Relaxed surfaces of VNb4S4 (I4/m)

Miller indices refer to the conventional cell with roughly a = 9.5 Å, c = 3.3 Å. A slab's termination, or an adsorbate's site, needn't be the most stable one. Unless it was free, the lattice is the bulk crystal's, which may come from another functional.

A (110) slab (8 Nb, 8 S and 2 V atoms), relaxed in r2SCAN:
18
Lattice="3.3213 0 0 1.6606 6.723 0 0 0 26.028" pbc="T T F"
S 1.661 5.507 7.419
Nb 1.661 0.638 7.783
S 3.321 2.473 7.992
Nb 3.321 4.634 9.142
V 1.661 6.687 9.716
Nb 1.661 2.15 10.027
S 1.661 4.498 11.04
S 3.321 1.443 11.833
Nb 3.321 6.259 11.867
Nb 3.321 0.464 14.161
S 3.321 5.28 14.195
S 1.661 2.225 14.988
Nb 1.661 4.573 16.001
V 1.661 0.036 16.312
Nb 3.321 2.089 16.886
S 3.321 4.25 18.036
Nb 1.661 6.085 18.245
S 1.661 1.216 18.609

A (310) slab (16 Nb, 16 S and 4 V atoms), relaxed in r2SCAN:
36
Lattice="3.3213 0 0 1.6606 15.033 0 0 0 28.3385" pbc="T T F"
S 1.661 7.924 7.09
Nb 3.321 6.027 7.675
S 1.661 4.147 8.159
Nb 3.321 8.069 9.049
V 1.661 6.072 9.778
S 3.321 1.496 10.036
Nb 3.321 3.972 10.07
Nb 3.321 14.776 10.709
S 1.661 8.328 10.98
S 1.661 12.926 11.256
Nb 3.321 6.603 11.849
S 1.661 4.657 11.884
Nb 1.661 2.09 12.013
V 1.661 15.016 12.735
Nb 3.321 12.897 13.182
S 3.321 10.432 13.371
Nb 1.661 8.509 13.508
S 3.321 2.232 13.942
S 3.321 6.788 14.397
Nb 1.661 0.511 14.83
S 1.661 13.62 14.967
Nb 1.661 11.156 15.157
V 3.321 9.037 15.603
Nb 1.661 6.93 16.325
Nb 3.321 2.416 16.489
S 1.661 4.362 16.454
S 3.321 11.127 17.082
S 1.661 0.691 17.359
Nb 1.661 9.277 17.63
Nb 3.321 5.048 18.268
S 3.321 7.524 18.303
V 1.661 2.947 18.56
Nb 3.321 0.951 19.289
S 1.661 4.873 20.18
Nb 3.321 2.993 20.663
S 1.661 1.096 21.249

A (100) slab (12 Nb, 12 S and 3 V atoms), relaxed in r2SCAN:
27
Lattice="3.3213 0 0 0 9.5077 0 0 0 29.4757" pbc="T T F"
S 0 0.868 6.98
Nb 1.661 8.79 8.17
Nb 1.661 1.676 8.776
S 0 7.166 9.263
V 0 0.03 10.116
S 0 2.561 10.518
Nb 1.661 7.641 11.128
Nb 1.661 1.213 11.896
S 1.661 5.353 12.062
S 0 8.909 12.602
Nb 0 3.603 12.852
Nb 0 6.598 13.53
S 1.661 2.21 14.184
V 1.661 4.754 14.738
S 1.661 7.298 15.291
Nb 0 2.91 15.946
Nb 0 5.905 16.623
S 0 0.599 16.873
S 1.661 4.154 17.414
Nb 1.661 8.295 17.579
Nb 1.661 1.867 18.348
S 0 6.947 18.958
V 0 9.477 19.359
S 0 2.342 20.212
Nb 1.661 7.831 20.699
Nb 1.661 0.717 21.306
S 0 8.64 22.495

A (120) slab (20 Nb, 20 S and 5 V atoms), relaxed in r2SCAN:
45
Lattice="3.3213 0 0 0 21.2599 0 0 0 28.466" pbc="T T F"
S 0 20.389 7.044
Nb 1.661 0.709 8.224
Nb 1.661 19.577 8.846
S 0 2.361 9.304
S 1.661 5.752 9.526
V 0 21.181 10.186
Nb 0 7.5 10.41
S 0 18.69 10.601
Nb 0 4.393 10.87
Nb 1.661 1.819 11.15
S 1.661 9.272 11.109
S 0 12.48 11.22
V 1.661 6.23 12.021
Nb 1.661 20.018 11.987
Nb 1.661 13.861 12.535
S 0 0.596 12.644
S 1.661 3.758 12.701
Nb 1.661 11.199 12.788
Nb 0 8.256 12.897
Nb 0 5.245 13.918
S 0 15.228 13.909
S 1.661 18.433 13.996
V 0 12.756 14.233
S 1.661 7.079 14.47
Nb 0 20.267 14.548
S 0 10.284 14.557
Nb 0 17.256 15.569
Nb 1.661 14.313 15.678
S 1.661 0.494 15.765
S 0 3.656 15.822
Nb 1.661 11.651 15.931
V 1.661 19.282 16.445
Nb 1.661 5.494 16.478
S 0 13.032 17.246
Nb 1.661 2.433 17.316
S 1.661 16.24 17.357
Nb 0 21.119 17.596
S 0 6.822 17.865
Nb 0 18.012 18.056
V 0 4.331 18.28
S 1.661 19.76 18.94
S 0 1.891 19.162
Nb 1.661 5.935 19.62
Nb 1.661 3.543 20.242
S 0 5.123 21.422
